Relaxed structures: LaFeSi3

One point defect at a time was put into LaFeSi3: Fe vacancy; La vacancy; Fe interstitial. The perfect cell has 25 atoms. Its lattice was held, and the atoms relaxed.

A neutral Fe vacancy in LaFeSi3 (I4mm), 25-atom cell, relaxed in r2SCAN:
{"group": "I4", "cell": {"a": 9.316, "c": 9.767}, "sites": [["Fe", "8c", 0.1034, 0.6971, 0.9575], ["La", "2a", 0, 0, 0.8076], ["La", "8c", 0.0969, 0.705, 0.304], ["Si", "2a", 0, 0, 0.1886], ["Si", "4b", 0, 0.5, 0.0581], ["Si", "8c", 0.095, 0.6994, 0.727], ["Si", "8c", 0.1005, 0.2041, 0.0516], ["Si", "8c", 0.1065, 0.206, 0.5686]]}

A neutral Fe vacancy in LaFeSi3 (I4mm), 25-atom cell, relaxed in PBEsol:
{"group": "I4", "cell": {"a": 9.243, "c": 9.689}, "sites": [["Fe", "8c", 0.1064, 0.6968, 0.9587], ["La", "2a", 0, 0, 0.8123], ["La", "8c", 0.0988, 0.7027, 0.3019], ["Si", "2a", 0, 0, 0.1978], ["Si", "4b", 0, 0.5, 0.0571], ["Si", "8c", 0.0964, 0.6998, 0.7284], ["Si", "8c", 0.0997, 0.2061, 0.0532], ["Si", "8c", 0.0999, 0.1967, 0.5636]]}

A neutral La vacancy in LaFeSi3 (I4mm), 25-atom cell, relaxed in r2SCAN:
{"group": "I4", "cell": {"a": 9.316, "c": 9.767}, "sites": [["Fe", "2a", 0, 0, 0.6492], ["Fe", "8c", 0.1027, 0.6962, 0.1631], ["La", "8c", 0.0951, 0.7006, 0.4992], ["Si", "2a", 0, 0, 0.4154], ["Si", "4b", 0, 0.5, 0.2582], ["Si", "8c", 0.0875, 0.7307, 0.943], ["Si", "8c", 0.0906, 0.1829, 0.2353], ["Si", "8c", 0.0959, 0.19, 0.7656]]}

A neutral La vacancy in LaFeSi3 (I4mm), 25-atom cell, relaxed in PBEsol:
{"group": "I4", "cell": {"a": 9.243, "c": 9.689}, "sites": [["Fe", "2a", 0, 0, 0.6499], ["Fe", "8c", 0.1026, 0.6949, 0.1623], ["La", "8c", 0.0956, 0.7008, 0.5001], ["Si", "2a", 0, 0, 0.4168], ["Si", "4b", 0, 0.5, 0.2611], ["Si", "8c", 0.0895, 0.7264, 0.9397], ["Si", "8c", 0.0935, 0.1876, 0.2384], ["Si", "8c", 0.0976, 0.1921, 0.7637]]}

A neutral Fe interstitial in LaFeSi3 (I4mm), 25-atom cell, relaxed in r2SCAN:
{"group": "I4", "cell": {"a": 9.316, "c": 9.767}, "sites": [["Fe", "2a", 0, 0, 0.0667], ["Fe", "2a", 0, 0, 0.6444], ["Fe", "8c", 0.0954, 0.7057, 0.5538], ["La", "2a", 0, 0, 0.3773], ["La", "8c", 0.0977, 0.6972, 0.8881], ["Si", "2a", 0, 0, 0.8568], ["Si", "4b", 0, 0.5, 0.1451], ["Si", "8c", 0.1021, 0.2068, 0.1475], ["Si", "8c", 0.1032, 0.701, 0.3218], ["Si", "8c", 0.1149, 0.2267, 0.6456]]}

A neutral Fe interstitial in LaFeSi3 (I4mm), 25-atom cell, relaxed in PBEsol:
{"group": "I4", "cell": {"a": 9.243, "c": 9.689}, "sites": [["Fe", "2a", 0, 0, 0.0658], ["Fe", "2a", 0, 0, 0.6385], ["Fe", "8c", 0.095, 0.7062, 0.5539], ["La", "2a", 0, 0, 0.3759], ["La", "8c", 0.0982, 0.6976, 0.889], ["Si", "2a", 0, 0, 0.8532], ["Si", "4b", 0, 0.5, 0.1452], ["Si", "8c", 0.1006, 0.2074, 0.1469], ["Si", "8c", 0.1023, 0.7009, 0.3227], ["Si", "8c", 0.1149, 0.2263, 0.6473]]}
